Relaxed surfaces of Pb4TaSn2AsO13 (Pmn21)

Miller indices refer to the conventional cell with roughly a = 7.4 Å, b = 7.4 Å, c = 10.5 Å. A slab's termination, or an adsorbate's site, needn't be the most stable one. Unless it was free, the lattice is the bulk crystal's, which may come from another functional.

A (010) slab (4 As, 52 O, 16 Pb, 8 Sn and 4 Ta atoms), relaxed in r2SCAN:
84
Lattice="7.3891 0 0 0 10.5304 0 0 0 30.2773" pbc="T T F"
Pb 0 0.222 7.527
O 2.377 9.383 7.457
O 5.012 9.383 7.457
As 3.695 10.411 8.027
O 2.389 1.206 8.107
O 5 1.206 8.107
O 0 2.102 9.058
Pb 1.869 7.988 9.311
Pb 5.52 7.988 9.311
O 3.695 3.511 9.441
O 0 6.13 9.445
O 0 9.298 9.448
Sn 1.948 2.511 9.592
Sn 5.441 2.511 9.592
O 3.695 9.798 9.677
O 1.416 3.945 10.921
O 5.973 3.945 10.921
O 2.301 1.243 11.093
O 5.089 1.243 11.093
Ta 0 5.401 11.128
Pb 3.695 5.308 11.263
Pb 0 10.325 11.532
Ta 3.695 10.484 11.613
O 1.429 6.511 11.799
O 5.96 6.511 11.799
O 2.233 9.153 11.786
O 5.156 9.153 11.786
O 3.695 4.004 13.236
Pb 1.749 2.793 13.299
Pb 5.64 2.793 13.299
O 0 4.564 13.318
Sn 1.838 7.817 13.316
Sn 5.552 7.817 13.316
O 0 8.665 13.299
O 3.695 7.001 13.353
O 3.695 0.413 13.455
O 1.333 6.425 14.771
O 6.056 6.425 14.771
O 2.328 9.189 14.865
O 5.061 9.189 14.865
As 0 5.192 15.031
Pb 0 0.079 15.147
Pb 3.695 5.344 15.13
As 3.695 10.457 15.247
O 1.366 3.923 15.413
O 6.023 3.923 15.413
O 2.361 1.159 15.507
O 5.028 1.159 15.507
O 0 5.678 16.823
O 0 1.736 16.924
Sn 1.857 2.552 16.961
Sn 5.532 2.552 16.961
O 3.695 3.4 16.978
Pb 1.946 8.058 16.978
Pb 5.443 8.058 16.978
O 0 9.269 17.041
O 3.695 9.829 16.96
O 2.266 1.246 18.478
O 5.124 1.246 18.478
O 1.462 3.888 18.491
O 5.927 3.888 18.491
Pb 3.695 5.059 18.746
Ta 0 5.219 18.664
Pb 0 0.043 19.014
Ta 3.695 0.136 19.149
O 1.394 6.509 19.184
O 5.995 6.509 19.184
O 2.278 9.211 19.357
O 5.111 9.211 19.357
O 0 4.533 20.6
Sn 1.746 7.776 20.685
Sn 5.643 7.776 20.685
O 3.695 0.865 20.832
O 3.695 4.033 20.829
O 0 8.776 20.837
Pb 1.825 2.723 20.966
Pb 5.564 2.723 20.966
O 3.695 7.367 21.22
As 0 5.146 22.25
O 1.305 6.471 22.17
O 6.084 6.471 22.17
O 1.317 4.118 22.82
O 6.072 4.118 22.82
Pb 3.695 5.487 22.75

A (110) slab (4 As, 52 O, 16 Pb, 8 Sn and 4 Ta atoms), relaxed in r2SCAN:
84
Lattice="10.4508 0 0 0 10.5304 0 0 0 27.9959" pbc="T T F"
Pb 10.201 4.935 7.539
Pb 2.708 8.307 7.619
O 4.649 7.853 8.367
O 6.285 4.944 8.652
O 1.142 3.732 8.835
O 8.941 6.33 8.752
O 1.469 6.716 8.802
O 2.768 10.224 8.88
O 8.903 3.709 9.124
Ta 7.623 5.173 9.743
Pb 2.568 5.192 10.033
Pb 10.246 7.644 10.024
Sn 10.409 2.931 10.211
Sn 5.254 7.909 10.175
As 2.465 0.133 10.454
O 1.238 1.302 10.595
O 6.804 6.809 10.67
O 5.864 9.443 11.218
O 3.764 0.782 11.319
O 7.126 4.167 11.347
O 3.813 7.143 11.264
O 1.857 9.32 11.295
O 9.254 1.949 11.454
O 0.78 4.218 11.531
O 9.292 6.013 11.465
O 1.221 6.632 11.982
O 6.465 1.496 12.057
Ta 5.337 0.163 12.616
Sn 7.868 2.811 12.636
Pb 7.994 7.833 12.553
Pb 10.174 0.077 12.721
Pb 5.321 5.117 12.682
As 0.012 5.421 12.707
Sn 2.615 7.933 12.715
Pb 2.651 2.749 12.909
O 9.301 4.17 13.385
O 4.034 9.246 13.367
O 4.385 1.383 13.903
O 6.626 6.617 13.906
O 9.73 6.661 13.921
O 6.557 3.6 14.017
O 1.278 4.821 13.977
O 1.286 8.865 13.978
O 6.565 10.086 14.019
O 1.216 1.352 14.09
O 8.563 1.396 14.075
O 3.457 6.648 14.093
O 3.808 3.981 14.629
O 8.992 9.435 14.611
Pb 5.192 8.014 15.087
As 7.831 0.156 15.289
Sn 5.228 2.668 15.281
Pb 8.12 5.343 15.275
Pb 2.522 10.382 15.313
Pb 10.3 2.568 15.443
Ta 2.506 5.428 15.38
Sn 10.426 8.076 15.36
O 1.378 6.761 15.938
O 6.622 1.367 16.014
O 9.001 0.748 16.531
O 9.039 7.214 16.542
O 7.063 9.483 16.464
O 0.717 9.432 16.649
O 4.03 1.878 16.732
O 5.985 4.054 16.701
O 4.078 6.047 16.677
O 1.979 4.178 16.778
O 1.039 1.544 17.326
O 6.605 6.567 17.401
As 5.377 5.398 17.542
Sn 2.588 2.644 17.82
Sn 7.885 8.196 17.785
Pb 8.048 2.379 17.972
Pb 5.275 10.457 17.963
Ta 0.22 10.438 18.253
O 9.39 8.974 18.872
O 5.074 4.959 19.116
O 9.353 1.064 19.244
O 6.374 1.451 19.194
O 6.701 8.997 19.161
O 1.557 10.209 19.344
O 3.194 2.588 19.629
Pb 5.135 3.042 20.377
Pb 8.093 10.2 20.457

A (011) slab (4 As, 52 O, 16 Pb, 8 Sn and 4 Ta atoms), relaxed in r2SCAN with the first 34 atoms held:
84
Lattice="7.3891 0 0 0 12.865 0 0 0 27.1575" pbc="T T F"
O 2.296 7.222 11.318
O 5.094 7.222 11.318
O 1.332 0.741 11.385
O 6.057 0.741 11.385
O 0 4.19 11.585
O 3.695 10.674 11.659
Pb 1.914 3.171 12.301
Pb 5.475 3.171 12.301
As 0 12.779 12.342
Pb 3.695 0.008 12.4
Pb 0 6.38 12.353
Ta 3.695 6.407 12.397
Pb 1.781 9.654 12.373
Pb 5.609 9.654 12.373
O 1.353 11.935 13.34
O 6.036 11.935 13.34
O 2.255 5.465 13.406
O 5.135 5.465 13.406
O 0 1.372 13.499
O 3.695 7.916 13.658
O 1.399 3.336 14.947
O 5.99 3.336 14.947
O 3.695 12.326 14.857
O 0 5.989 14.993
O 2.362 9.69 14.97
O 5.027 9.69 14.97
Ta 0 2.045 15.347
Pb 0 8.486 15.314
Pb 3.695 2.077 15.387
Sn 1.842 5.281 15.422
Sn 5.548 5.281 15.422
As 3.695 8.509 15.422
Sn 1.853 11.682 15.377
Sn 5.536 11.682 15.377
O 0 9.843 7.442
O 3.695 8.079 8.627
O 1.435 12.018 8.73
O 5.954 12.018 8.73
O 0 1.781 8.851
O 2.375 5.433 8.932
O 5.014 5.433 8.932
Pb 0 4.252 9.037
Ta 0 10.64 8.992
Pb 3.695 10.706 9.131
O 0 6.815 9.25
Sn 1.759 0.97 9.438
Sn 5.63 0.97 9.438
Sn 1.93 7.471 9.354
Sn 5.46 7.471 9.354
O 2.373 3.038 9.515
O 5.016 3.038 9.515
As 3.695 4.341 9.485
O 3.695 0.438 9.611
O 1.472 9.396 9.756
O 5.917 9.396 9.756
O 3.695 4.701 11.19
O 0 11.323 11.254
O 1.455 0.79 15.839
O 5.934 0.79 15.839
O 2.335 7.282 15.84
O 5.054 7.282 15.84
O 0 10.971 15.854
O 3.695 4.599 15.964
O 0 2.531 17.226
O 3.695 8.958 17.179
O 2.297 11.551 17.337
O 5.093 11.551 17.337
O 1.289 5.021 17.395
O 6.101 5.021 17.395
O 0 8.563 17.568
O 3.695 2.069 17.65
As 0 3.951 18.258
Pb 1.992 7.714 18.359
Pb 5.397 7.714 18.359
Pb 0 10.728 18.404
Pb 1.865 0.98 18.499
Pb 5.524 0.98 18.499
Pb 3.695 4.274 18.476
Ta 3.695 10.819 18.603
O 1.331 3.422 19.275
O 6.058 3.422 19.275
O 2.21 9.774 19.296
O 5.179 9.774 19.296
O 3.695 12.445 19.526

A (100) slab (4 As, 52 O, 16 Pb, 8 Sn and 4 Ta atoms), relaxed in r2SCAN:
84
Lattice="7.3906 0 0 0 10.5304 0 0 0 30.6666" pbc="T T F"
O 7.048 1.766 7.41
O 3.872 1.577 7.668
Pb 1.631 2.856 7.689
Sn 5.477 2.706 8.094
O 4.185 4.301 8.25
O 7.048 4.29 8.511
Pb 3.696 0.114 9.371
Pb 0.067 10.432 9.634
O 1.772 1.432 9.699
O 1.779 4.687 9.792
O 1.798 9.043 9.77
O 5.547 1.871 9.912
Ta 3.706 5.08 9.906
As 7.315 5.087 10.018
O 5.605 5.754 10.068
O 0.365 6.576 10.844
O 3.336 6.75 10.777
O 4.032 3.854 11.236
O 7.099 3.923 11.284
Pb 5.537 7.798 11.415
Sn 1.837 7.985 11.463
Pb 1.82 2.43 11.701
Sn 5.58 2.521 11.774
O 0.297 9.261 12.113
O 7.102 1.192 12.181
O 4.009 1.296 12.154
O 3.41 9.081 12.184
O 1.775 7.06 13.323
O 5.578 6.551 13.446
O 1.788 0.498 13.493
O 5.645 9.962 13.537
As 0.033 10.441 13.464
Ta 3.745 10.419 13.467
O 5.602 3.415 13.569
Pb 0.059 5.192 13.647
Pb 3.706 5.191 13.636
O 0.345 9.221 14.797
O 7.098 1.19 14.895
O 4.029 1.228 15.03
O 3.338 9.179 14.955
Sn 1.831 7.819 15.225
Pb 1.816 2.526 15.304
Sn 5.559 2.553 15.441
Pb 5.574 7.791 15.363
O 3.362 6.493 15.636
O 4.052 3.914 15.712
O 0.293 6.455 15.772
O 7.046 3.956 15.87
Pb 3.685 10.457 17.031
Pb 7.332 10.458 17.019
O 1.746 4.697 17.13
O 1.789 8.68 17.097
O 1.813 1.286 17.221
Ta 3.645 5.154 17.2
As 7.357 5.176 17.202
O 5.602 5.763 17.174
O 5.616 1.795 17.344
O 3.981 3.816 18.482
O 0.289 6.458 18.485
O 3.382 6.562 18.513
O 7.093 3.996 18.554
Sn 1.811 7.786 18.893
Pb 5.57 7.695 18.966
Sn 5.554 2.72 19.203
Pb 1.854 2.533 19.251
O 3.359 9.119 19.43
O 0.292 9.188 19.383
O 7.026 1.311 19.822
O 4.055 1.485 19.89
O 1.785 0.489 20.598
As 0.075 10.352 20.649
O 1.843 7.137 20.754
Ta 3.684 10.345 20.761
O 5.592 3.778 20.896
O 5.611 9.952 20.874
Pb 7.324 5.167 21.032
O 5.619 6.697 20.967
Pb 3.694 5.379 21.296
O 0.343 9.555 22.156
O 3.206 9.567 22.416
Sn 1.914 7.971 22.573
O 3.518 6.842 22.999
Pb 5.76 8.121 22.978
O 0.343 7.031 23.256
